Relaxed structures: I4/mcm SrS2(112) on Pnma CaSnO3(010)

2 cells of SrS2(112) on 3 of CaSnO3(010), with [11-1] along [100]; the film is strained by −1.4% and −4.2% in the plane and +1.7% along its normal. The learned potential PET-MAD placed the film on the substrate, for up to three pairs of terminations. DFT then relaxed up to 6 Å on each side of the interface, with the rest of the substrate held and the rest of the film rigid, and the same atoms of each slab alone.

The interface (30 Ca, 90 O, 56 S, 30 Sn and 28 Sr atoms), relaxed in r2SCAN+rVV10:
234
Lattice="0 5.6828 0 -16.5303 0 0 0 0 51.84" pbc="T T F"
O -13.304 2.615 6.505
O -7.794 2.615 6.505
O -2.284 2.615 6.505
O -11.492 5.455 6.507
O -5.982 5.455 6.507
O -0.472 5.455 6.507
Ca -13.647 0.353 6.695
Ca -8.137 0.353 6.695
Ca -2.627 0.353 6.695
Ca -11.146 3.196 6.696
Ca -5.636 3.196 6.696
Ca -0.126 3.196 6.696
O -15.492 1.751 8.071
O -9.982 1.751 8.071
O -4.472 1.751 8.071
O -14.812 4.591 8.072
O -9.302 4.591 8.072
O -3.792 4.591 8.072
Sn -16.512 0.011 8.463
Sn -11.002 0.011 8.463
Sn -5.492 0.011 8.463
Sn -13.792 2.852 8.463
Sn -8.282 2.852 8.463
Sn -2.772 2.852 8.463
O -12.726 1.102 8.884
O -7.216 1.102 8.884
O -1.706 1.102 8.884
O -12.067 3.944 8.884
O -6.557 3.944 8.884
O -1.047 3.944 8.884
O -15.959 0.222 10.438
O -10.449 0.222 10.438
O -4.939 0.222 10.438
O -14.346 3.063 10.438
O -8.836 3.063 10.438
O -3.326 3.063 10.438
Ca -11.091 2.531 10.451
Ca -5.581 2.531 10.451
Ca -0.071 2.531 10.451
Ca -13.705 5.372 10.451
Ca -8.195 5.372 10.451
Ca -2.684 5.372 10.451
O -12.689 1.141 11.98
O -7.178 1.141 11.98
O -1.668 1.141 11.98
O -12.107 3.982 11.98
O -6.597 3.982 11.98
O -1.087 3.982 11.98
Sn -11.02 0 12.406
Sn -5.51 0 12.406
Sn 0 0 12.406
Sn -13.775 2.841 12.406
Sn -8.265 2.841 12.406
Sn -2.755 2.841 12.406
O -15.444 1.7 12.831
O -9.934 1.7 12.831
O -4.423 1.7 12.831
O -14.862 4.542 12.831
O -9.352 4.542 12.831
O -3.842 4.542 12.831
Ca -13.853 0.306 14.377
Ca -8.342 0.306 14.377
Ca -2.832 0.306 14.377
O -13.206 2.624 14.377
O -7.695 2.624 14.377
O -2.185 2.624 14.377
Ca -16.453 3.147 14.377
Ca -10.943 3.147 14.377
Ca -5.433 3.147 14.377
O -11.59 5.465 14.377
O -6.08 5.465 14.377
O -0.57 5.465 14.377
O -15.444 1.7 15.923
O -9.934 1.7 15.923
O -4.423 1.7 15.923
O -14.862 4.542 15.923
O -9.352 4.542 15.923
O -3.842 4.542 15.923
Sn -11.02 0 16.349
Sn -5.51 0 16.349
Sn 0 0 16.349
Sn -13.775 2.841 16.349
Sn -8.265 2.841 16.349
Sn -2.755 2.841 16.349
O -12.689 1.141 16.774
O -7.178 1.141 16.774
O -1.668 1.141 16.774
O -12.107 3.982 16.774
O -6.597 3.982 16.774
O -1.087 3.982 16.774
O -15.961 0.218 18.32
O -10.45 0.218 18.32
O -4.94 0.218 18.32
Ca -11.098 2.535 18.32
Ca -5.588 2.535 18.32
Ca -0.077 2.535 18.32
O -14.345 3.059 18.32
O -8.835 3.059 18.32
O -3.325 3.059 18.32
Ca -13.698 5.377 18.32
Ca -8.188 5.377 18.32
Ca -2.678 5.377 18.32
O -12.127 3.974 19.827
O -6.607 3.99 19.828
O -7.182 1.138 19.88
O -1.659 1.134 19.884
O -12.697 1.155 19.869
O -1.1 3.993 19.854
Sn -13.789 2.845 20.303
Sn -8.268 2.844 20.272
Sn -2.754 2.833 20.293
Sn -11.039 5.67 20.256
Sn -5.498 5.676 20.272
Sn 0.001 5.67 20.305
O -9.935 1.676 20.687
O -4.44 1.71 20.673
O -9.388 4.525 20.711
O -15.439 1.692 20.773
O -14.873 4.529 20.753
O -3.847 4.527 20.756
O -7.733 2.721 22.237
Ca -10.905 3.123 22.183
Ca -5.462 3.132 22.223
O -11.675 5.384 22.178
O -6.071 5.403 22.21
Ca -13.948 0.305 22.324
Ca -8.331 0.298 22.261
Ca -2.815 0.251 22.342
O -13.205 2.707 22.303
O -2.198 2.665 22.261
O -0.496 5.445 22.313
Ca -16.451 3.118 22.396
O -4.402 1.635 23.626
O -9.93 1.646 23.692
O -9.478 4.452 23.825
O -15.369 1.613 23.869
Sn -11.058 0.049 24.038
O -14.891 4.471 24.079
O -3.937 4.547 24.105
Sn -5.635 0.095 24.157
Sn -8.239 2.839 24.236
Sn -2.799 2.786 24.224
Sn -0.101 0.038 24.324
O -7.357 1.04 24.307
Sn -13.691 2.809 24.294
O -12.779 1.012 24.386
O -1.865 1.013 24.494
O -6.607 4.031 24.738
O -1.228 3.976 24.678
O -12.072 4.139 24.927
Sr -13.804 5.408 26.23
Sr -2.662 5.25 26.391
S -5.394 1.324 26.678
S -8.608 2.608 26.761
S -16.482 0.082 26.921
S -3.56 2.327 26.868
S -13.702 2.478 27.015
S -11.759 1.661 27.203
Sr -6.25 4.131 27.165
Sr -10.779 4.335 27.181
S -0.337 2.005 27.627
S -8.612 0.752 27.681
S -4.404 5.168 29.194
S -12.676 5.154 29.26
Sr -14.866 1.52 29.838
Sr -2.297 1.569 29.894
Sr -6.552 1.304 29.998
Sr -10.642 1.41 30.035
S -7.512 4.144 29.981
S -9.608 4.242 29.971
S -1.37 4.436 29.951
S -15.815 4.384 30.108
S -12.741 3.544 30.621
S -4.468 3.551 30.552
S -8.567 1.904 32.142
S -0.302 1.904 32.142
S -13.75 1.109 32.847
S -11.656 1.144 32.848
S -5.484 1.109 32.847
S -3.391 1.144 32.848
Sr -10.641 3.978 32.845
Sr -2.376 3.978 32.845
Sr -14.764 3.962 32.851
Sr -6.499 3.962 32.851
S -8.573 0.352 33.555
S -0.308 0.352 33.555
S -12.699 4.399 35.05
S -4.434 4.399 35.05
Sr -14.773 0.79 35.753
Sr -10.632 0.774 35.759
Sr -6.508 0.79 35.753
Sr -2.367 0.774 35.759
S -15.789 3.639 35.756
S -9.617 3.604 35.755
S -7.523 3.639 35.756
S -1.352 3.604 35.755
S -12.706 2.846 36.463
S -4.44 2.846 36.463
S -8.567 1.211 37.958
S -0.302 1.211 37.958
S -13.75 0.416 38.663
S -5.484 0.416 38.663
S -11.656 0.451 38.664
S -3.391 0.451 38.664
Sr -14.764 3.269 38.667
Sr -10.641 3.285 38.661
Sr -6.499 3.269 38.667
Sr -2.376 3.285 38.661
S -8.573 5.341 39.371
S -0.308 5.341 39.371
S -12.705 3.738 40.834
S -4.44 3.738 40.834
Sr -14.771 0.097 41.58
Sr -10.639 0.103 41.576
Sr -6.506 0.097 41.58
Sr -2.374 0.103 41.576
S -15.792 2.926 41.567
S -9.618 2.933 41.565
S -7.527 2.926 41.567
S -1.353 2.933 41.565
S -12.703 2.204 42.276
S -4.438 2.204 42.276
S -8.575 0.443 43.839
S -0.309 0.443 43.839
Sr -14.809 2.675 44.386
Sr -10.604 2.681 44.384
Sr -6.544 2.675 44.386
Sr -2.339 2.681 44.384
S -13.758 5.494 44.471
S -11.655 5.497 44.465
S -5.492 5.494 44.471
S -3.39 5.497 44.465
S -8.571 4.61 45.301
S -0.306 4.61 45.301

The strained slab of I4/mcm SrS2(112) alone (56 S and 28 Sr atoms), relaxed in r2SCAN+rVV10:
84
Lattice="0 5.6828 0 -16.5303 0 0 0 0 33.6" pbc="T T F"
S -8.559 2.669 7.283
S -0.293 2.67 7.285
S -13.746 1.759 8.108
S -11.64 1.752 8.116
S -5.481 1.757 8.109
S -3.375 1.754 8.115
Sr -14.785 4.574 8.174
Sr -10.601 4.569 8.172
Sr -6.52 4.573 8.174
Sr -2.336 4.571 8.172
S -8.562 1.112 8.718
S -0.297 1.112 8.719
S -12.69 5.042 10.281
S -4.426 5.042 10.281
Sr -14.757 1.467 10.965
Sr -10.624 1.469 10.967
Sr -6.492 1.466 10.965
Sr -2.36 1.469 10.967
S -15.776 4.319 10.996
S -9.604 4.322 10.991
S -7.511 4.319 10.996
S -1.339 4.322 10.991
S -12.691 3.513 11.723
S -4.426 3.513 11.723
S -8.556 1.907 13.186
S -0.29 1.907 13.186
S -13.739 1.112 13.891
S -11.645 1.147 13.892
S -5.473 1.112 13.891
S -3.38 1.147 13.892
Sr -14.753 3.965 13.895
Sr -10.63 3.981 13.889
Sr -6.488 3.965 13.895
Sr -2.365 3.981 13.889
S -8.562 0.354 14.599
S -0.297 0.354 14.599
S -12.688 4.402 16.093
S -4.423 4.402 16.093
Sr -14.762 0.793 16.797
Sr -10.62 0.777 16.803
Sr -6.497 0.793 16.797
Sr -2.355 0.777 16.803
S -15.777 3.642 16.8
S -9.606 3.607 16.799
S -7.512 3.642 16.8
S -1.341 3.607 16.799
S -12.694 2.849 17.506
S -4.429 2.849 17.506
S -8.556 1.214 19.001
S -0.29 1.214 19.001
S -13.739 0.419 19.706
S -5.473 0.419 19.706
S -11.645 0.454 19.707
S -3.38 0.454 19.707
Sr -14.753 3.272 19.71
Sr -10.63 3.288 19.704
Sr -6.488 3.272 19.71
Sr -2.365 3.288 19.704
S -8.562 5.344 20.414
S -0.297 5.344 20.414
S -12.694 3.741 21.878
S -4.429 3.741 21.878
Sr -14.76 0.1 22.624
Sr -10.628 0.106 22.62
Sr -6.495 0.1 22.624
Sr -2.363 0.106 22.62
S -15.781 2.929 22.611
S -9.607 2.936 22.609
S -7.516 2.929 22.611
S -1.341 2.936 22.609
S -12.691 2.207 23.32
S -4.426 2.207 23.32
S -8.563 0.446 24.883
S -0.298 0.446 24.883
Sr -14.798 2.678 25.43
Sr -10.593 2.684 25.427
Sr -6.533 2.678 25.43
Sr -2.328 2.684 25.427
S -13.746 5.497 25.515
S -11.644 5.5 25.509
S -5.481 5.497 25.515
S -3.379 5.5 25.509
S -8.56 4.613 26.345
S -0.294 4.613 26.345

The interface (30 Ca, 90 O, 56 S, 30 Sn and 28 Sr atoms), relaxed in r2SCAN+rVV10:
234
Lattice="0 5.6828 0 -16.5303 0 0 0 0 53.76" pbc="T T F"
O -12.762 1.106 7.408
O -7.252 1.106 7.408
O -1.742 1.106 7.408
O -12.035 3.949 7.407
O -6.525 3.949 7.407
O -1.015 3.949 7.407
Sn -11.111 0.029 7.819
Sn -5.601 0.029 7.819
Sn -0.091 0.029 7.819
Sn -13.683 2.871 7.819
Sn -8.173 2.871 7.819
Sn -2.663 2.871 7.819
O -15.357 1.613 8.157
O -9.847 1.613 8.157
O -4.337 1.613 8.157
O -14.948 4.454 8.158
O -9.438 4.454 8.158
O -3.928 4.454 8.158
Ca -13.877 0.288 9.69
Ca -8.367 0.288 9.69
Ca -2.856 0.288 9.69
Ca -16.429 3.129 9.69
Ca -10.919 3.129 9.69
Ca -5.409 3.129 9.69
O -13.198 2.624 9.773
O -7.688 2.624 9.773
O -2.178 2.624 9.773
O -11.598 5.465 9.773
O -6.087 5.465 9.773
O -0.577 5.465 9.773
O -15.44 1.69 11.276
O -9.93 1.69 11.276
O -4.42 1.69 11.276
O -14.867 4.531 11.278
O -9.357 4.531 11.278
O -3.847 4.531 11.278
Sn -13.776 2.835 11.731
Sn -8.265 2.835 11.731
Sn -2.755 2.835 11.731
Sn -11.02 5.676 11.732
Sn -5.51 5.676 11.732
Sn 0 5.676 11.732
O -12.689 1.141 12.155
O -7.178 1.141 12.155
O -1.668 1.141 12.155
O -12.107 3.982 12.155
O -6.597 3.982 12.155
O -1.087 3.982 12.155
O -15.961 0.218 13.701
O -10.45 0.218 13.701
O -4.94 0.218 13.701
Ca -11.098 2.535 13.701
Ca -5.588 2.535 13.701
Ca -0.077 2.535 13.701
O -14.345 3.059 13.701
O -8.835 3.059 13.701
O -3.325 3.059 13.701
Ca -13.698 5.377 13.701
Ca -8.188 5.377 13.701
Ca -2.678 5.377 13.701
O -12.689 1.141 15.246
O -7.178 1.141 15.246
O -1.668 1.141 15.246
O -12.107 3.982 15.246
O -6.597 3.982 15.246
O -1.087 3.982 15.246
Sn -11.02 0 15.672
Sn -5.51 0 15.672
Sn 0 0 15.672
Sn -13.775 2.841 15.672
Sn -8.265 2.841 15.672
Sn -2.755 2.841 15.672
O -15.444 1.7 16.097
O -9.934 1.7 16.097
O -4.423 1.7 16.097
O -14.862 4.542 16.097
O -9.352 4.542 16.097
O -3.842 4.542 16.097
Ca -13.853 0.306 17.643
Ca -8.342 0.306 17.643
Ca -2.832 0.306 17.643
O -13.206 2.624 17.643
O -7.695 2.624 17.643
O -2.185 2.624 17.643
Ca -16.453 3.147 17.643
Ca -10.943 3.147 17.643
Ca -5.433 3.147 17.643
O -11.59 5.465 17.643
O -6.08 5.465 17.643
O -0.57 5.465 17.643
O -15.444 1.7 19.189
O -9.934 1.7 19.189
O -4.423 1.7 19.189
O -14.862 4.542 19.189
O -9.352 4.542 19.189
O -3.842 4.542 19.189
Sn -11.02 0 19.615
Sn -5.51 0 19.615
Sn 0 0 19.615
Sn -13.775 2.841 19.615
Sn -8.265 2.841 19.615
Sn -2.755 2.841 19.615
O -12.689 1.141 20.04
O -7.178 1.141 20.04
O -1.668 1.141 20.04
O -12.107 3.982 20.04
O -6.597 3.982 20.04
O -1.087 3.982 20.04
Ca -5.576 2.518 21.547
Ca -0.059 2.498 21.517
O -15.95 0.211 21.576
O -10.498 0.212 21.605
O -4.93 0.228 21.568
Ca -11.097 2.524 21.58
O -14.329 3.071 21.596
O -8.843 3.056 21.58
O -3.337 3.064 21.569
Ca -13.683 5.407 21.609
Ca -8.206 5.384 21.572
Ca -2.685 5.389 21.567
O -1.033 3.921 22.998
O -7.163 1.103 23.126
O -6.544 3.963 23.09
O -1.662 1.151 23.171
O -12.083 3.954 23.159
O -12.69 1.153 23.29
Sn -8.26 2.862 23.534
Sn -2.746 2.912 23.529
Sn -0.021 5.626 23.544
Sn -5.473 5.666 23.548
Sn -13.82 2.903 23.572
Sn -10.996 5.662 23.624
O -15.436 1.657 23.93
O -4.407 1.718 23.932
O -9.303 4.58 23.946
O -3.75 4.639 23.889
O -9.944 1.701 23.951
O -14.832 4.616 23.987
Ca -8.105 0.4 25.307
Ca -2.74 0.516 25.32
Ca -0.072 2.995 25.272
Ca -11.162 3.062 25.296
Ca -5.591 3.077 25.295
Ca -13.718 0.504 25.409
O -7.735 2.639 25.424
O -0.698 5.168 25.412
O -2.301 2.767 25.513
O -13.453 2.819 25.589
O -11.466 5.355 25.63
O -5.893 5.379 25.572
S -16.394 0.802 27.295
Sr -1.943 4.036 27.841
Sr -14.026 3.844 27.917
S -8.219 0.963 28.047
S -4.949 2.187 28.007
S -3.094 1.192 28.131
S -11.344 2.154 28.09
Sr -5.822 5.112 28.132
Sr -10.569 5.082 28.18
S -13.157 1.09 28.258
S -8.186 2.945 28.687
S -16.294 2.337 28.797
S -3.983 4.092 30.296
S -12.218 4.044 30.406
S -15.314 4.814 30.937
S -0.884 4.82 30.911
Sr -1.888 1.979 30.99
Sr -10.076 2.154 30.996
Sr -6.116 2.2 30.982
Sr -14.323 1.964 31.055
S -9.158 4.994 31.09
S -7.063 5.031 31.068
S -12.232 5.66 31.748
S -3.975 5.667 31.698
S -16.369 1.618 33.202
S -8.104 1.618 33.202
S -13.287 2.413 33.907
S -11.193 2.378 33.908
S -5.022 2.413 33.907
S -2.928 2.378 33.908
Sr -14.302 5.243 33.911
Sr -10.178 5.227 33.905
Sr -6.037 5.243 33.911
Sr -1.913 5.227 33.905
S -16.375 3.171 34.615
S -8.11 3.171 34.615
S -12.237 4.806 36.109
S -3.972 4.806 36.109
Sr -14.311 2.732 36.812
Sr -10.169 2.748 36.819
Sr -6.046 2.732 36.812
Sr -1.904 2.748 36.819
S -15.326 5.566 36.816
S -9.155 5.601 36.814
S -7.061 5.566 36.816
S -0.889 5.601 36.814
S -12.243 0.676 37.523
S -3.978 0.676 37.523
S -16.369 2.311 39.017
S -8.104 2.311 39.017
Sr -10.178 0.238 39.72
Sr -1.913 0.238 39.72
Sr -14.302 0.254 39.726
Sr -6.037 0.254 39.726
S -13.287 3.106 39.722
S -11.193 3.071 39.723
S -5.022 3.106 39.722
S -2.928 3.071 39.723
S -16.375 3.864 40.43
S -8.11 3.864 40.43
S -12.242 5.467 41.894
S -3.977 5.467 41.894
S -15.329 0.596 42.627
S -9.155 0.589 42.625
S -7.064 0.596 42.627
S -0.89 0.589 42.625
Sr -14.309 3.425 42.64
Sr -10.177 3.42 42.635
Sr -6.043 3.425 42.64
Sr -1.911 3.42 42.635
S -12.24 1.318 43.336
S -3.975 1.318 43.336
S -16.377 3.079 44.899
S -8.112 3.079 44.899
Sr -14.347 0.847 45.445
Sr -10.141 0.841 45.443
Sr -6.081 0.847 45.445
Sr -1.876 0.841 45.443
S -13.295 3.711 45.531
S -11.193 3.708 45.525
S -5.03 3.711 45.531
S -2.928 3.708 45.525
S -16.373 4.595 46.361
S -8.108 4.595 46.361
